Relaxed structures: I4/mmm SrGa4(103) on Fm-3m Cu(111)

2 cells of SrGa4(103) on 14 of Cu(111), with [3-1-1] along [11-2]; the film is strained by +3.6% and −0.3% in the plane and −0.9% along its normal. The learned potential PET-MAD placed the film on the substrate, for up to three pairs of terminations. DFT then relaxed up to 6 Å on each side of the interface, with the rest of the substrate held and the rest of the film rigid, and the same atoms of each slab alone.

The interface (84 Cu, 40 Ga and 10 Sr atoms), relaxed in r2SCAN+rVV10:
134
Lattice="-7.5718 -4.3716 0 2.5239 -8.7432 0 0 0 38.4" pbc="T T F"
Cu -5.047 -10.205 7.165
Cu -2.523 -10.205 7.165
Cu -6.309 -8.019 7.165
Cu -3.785 -8.019 7.165
Cu -1.261 -8.019 7.165
Cu 1.262 -8.019 7.165
Cu -5.047 -5.834 7.165
Cu -2.523 -5.834 7.165
Cu 0.001 -5.834 7.165
Cu -6.309 -3.648 7.165
Cu -3.785 -3.648 7.165
Cu -1.261 -3.648 7.165
Cu -2.523 -1.462 7.165
Cu 0.001 -1.462 7.165
Cu -5.048 -11.663 9.193
Cu -3.786 -9.477 9.193
Cu -1.262 -9.477 9.193
Cu -5.048 -7.291 9.193
Cu -2.524 -7.291 9.193
Cu 0 -7.291 9.193
Cu -6.31 -5.106 9.193
Cu -3.786 -5.105 9.193
Cu -1.262 -5.105 9.193
Cu 1.262 -5.106 9.193
Cu -5.048 -2.92 9.193
Cu -2.524 -2.92 9.193
Cu 0 -2.92 9.193
Cu -1.262 -0.734 9.193
Cu -3.781 -10.927 11.225
Cu -5.043 -8.741 11.225
Cu -2.519 -8.741 11.225
Cu 0.005 -8.741 11.225
Cu -6.305 -6.555 11.225
Cu -3.781 -6.555 11.225
Cu -1.257 -6.555 11.225
Cu 1.267 -6.555 11.225
Cu -7.567 -4.369 11.225
Cu -5.043 -4.369 11.225
Cu -2.519 -4.369 11.225
Cu 0.005 -4.369 11.225
Cu -3.781 -2.184 11.225
Cu -1.257 -2.184 11.225
Cu -3.8 -12.389 13.279
Cu -5.048 -10.203 13.272
Cu -2.523 -10.192 13.264
Cu -6.31 -8.018 13.262
Cu -3.79 -8.01 13.284
Cu -1.261 -8.014 13.279
Cu 1.255 -8.007 13.296
Cu -5.054 -5.821 13.268
Cu -2.519 -5.836 13.275
Cu -0.01 -5.838 13.282
Cu -1.261 -3.651 13.264
Cu -3.787 -3.645 13.257
Cu -2.523 -1.458 13.286
Cu -0.01 -1.455 13.269
Cu -2.532 -11.64 15.273
Cu -3.772 -9.476 15.307
Cu -1.258 -9.462 15.321
Cu 1.259 -9.454 15.336
Cu -5.071 -7.244 15.306
Cu -6.351 -5.111 15.314
Cu -3.759 -5.102 15.287
Cu -1.273 -5.095 15.336
Cu 1.254 -5.119 15.28
Cu -2.517 -2.94 15.314
Cu 0.006 -2.905 15.297
Cu -5.039 -11.637 15.367
Cu -2.523 -7.291 15.352
Cu -0.001 -7.282 15.374
Cu -5.053 -8.733 17.211
Cu -5.064 -4.397 17.186
Cu 0.023 -4.315 17.29
Cu -3.789 -2.274 17.293
Cu -1.263 -2.21 17.318
Cu -5.047 -13.079 17.436
Cu -2.532 -8.756 17.412
Cu -0.031 -8.765 17.397
Cu -3.841 -6.573 17.387
Cu -1.264 -6.569 17.409
Cu -3.756 -10.924 17.492
Cu -6.316 -6.544 17.514
Cu 1.302 -6.527 17.462
Cu -2.543 -4.386 17.474
Ga -1.562 -10.048 19.403
Ga -2.675 -5.922 19.431
Ga -0.012 -5.487 19.358
Ga -1.307 -0.924 19.372
Ga 0.324 -2.926 19.786
Ga 1.773 -7.262 19.866
Sr -4.38 -8.693 20.019
Sr -5.486 -4.378 20.01
Ga -2.354 -3.339 20.023
Ga -0.979 -7.776 20.398
Ga -2.137 -10.539 21.898
Ga -3.426 -6.186 21.906
Ga -4.68 -11.198 22.141
Ga -6.015 -6.823 22.11
Sr -0.173 -5.273 22.549
Sr -1.415 -0.907 22.557
Ga -3.162 -3.756 22.789
Ga -1.924 -8.133 22.861
Ga -4.51 -8.768 23.205
Ga -5.736 -4.412 23.212
Ga -5.52 -11.448 24.601
Ga -6.782 -7.076 24.601
Ga -0.469 -7.722 24.869
Ga -1.731 -3.35 24.869
Sr -2.259 -10.57 25.266
Sr -3.521 -6.198 25.266
Ga -5.308 -9.04 25.663
Ga -6.569 -4.668 25.663
Ga -0.26 -5.314 25.931
Ga -1.522 -0.942 25.931
Ga -1.278 -7.982 27.334
Ga -2.54 -3.61 27.334
Ga -3.78 -8.592 27.575
Ga -5.043 -4.22 27.575
Sr 2 -7.089 27.942
Sr 0.738 -2.717 27.942
Ga 0.175 -9.946 28.439
Ga -1.087 -5.575 28.439
Ga -2.398 -10.579 28.716
Ga -3.66 -6.207 28.716
Ga -4.583 -8.878 30.054
Ga -5.845 -4.507 30.054
Ga 0.467 -5.125 30.449
Ga -0.795 -0.753 30.449
Sr -1.365 -7.988 30.773
Sr -2.627 -3.616 30.773
Ga -3.078 -10.838 31.349
Ga 2.01 -7.052 31.302
Ga -4.34 -6.467 31.349
Ga 0.748 -2.68 31.302

The strained slab of I4/mmm SrGa4(103) alone (40 Ga and 10 Sr atoms), relaxed in r2SCAN+rVV10:
50
Lattice="-7.5718 -4.3716 0 2.5239 -8.7432 0 0 0 25.6" pbc="T T F"
Ga -1.486 -10.229 6.666
Ga -2.749 -5.858 6.665
Ga -0.248 -5.318 6.759
Ga -1.509 -0.946 6.759
Sr -4.452 -8.729 7.292
Sr -5.713 -4.357 7.294
Ga 1.29 -7.243 7.609
Ga 0.028 -2.872 7.609
Ga -1.25 -7.821 7.985
Ga -2.512 -3.45 7.984
Ga -2.139 -10.523 9.292
Ga -3.401 -6.152 9.292
Ga -4.728 -11.159 9.591
Ga -5.99 -6.788 9.591
Sr -0.221 -5.255 10.124
Sr -1.483 -0.883 10.124
Ga -2.049 -8.155 10.481
Ga -3.31 -3.784 10.48
Ga -4.552 -8.752 10.701
Ga -5.814 -4.38 10.701
Ga 2.02 -7.043 12.138
Ga 0.758 -2.671 12.138
Ga -0.501 -7.688 12.406
Ga -1.763 -3.317 12.406
Sr -2.291 -10.536 12.802
Sr -3.553 -6.164 12.802
Ga -5.34 -9.006 13.2
Ga -6.602 -4.635 13.2
Ga -0.292 -5.28 13.468
Ga -1.554 -0.909 13.468
Ga -1.31 -7.948 14.87
Ga -2.572 -3.576 14.87
Ga -3.813 -8.558 15.111
Ga -5.075 -4.186 15.111
Sr 1.967 -7.055 15.479
Sr 0.705 -2.684 15.479
Ga 0.143 -9.913 15.976
Ga -1.119 -5.541 15.976
Ga -2.431 -10.546 16.252
Ga -3.693 -6.174 16.252
Ga -4.615 -8.845 17.591
Ga -5.877 -4.473 17.591
Ga 0.434 -5.091 17.986
Ga -0.827 -0.72 17.986
Sr -1.397 -7.954 18.31
Sr -2.659 -3.582 18.31
Ga 1.977 -7.018 18.839
Ga 0.715 -2.647 18.839
Ga -3.111 -10.805 18.886
Ga -4.373 -6.433 18.886
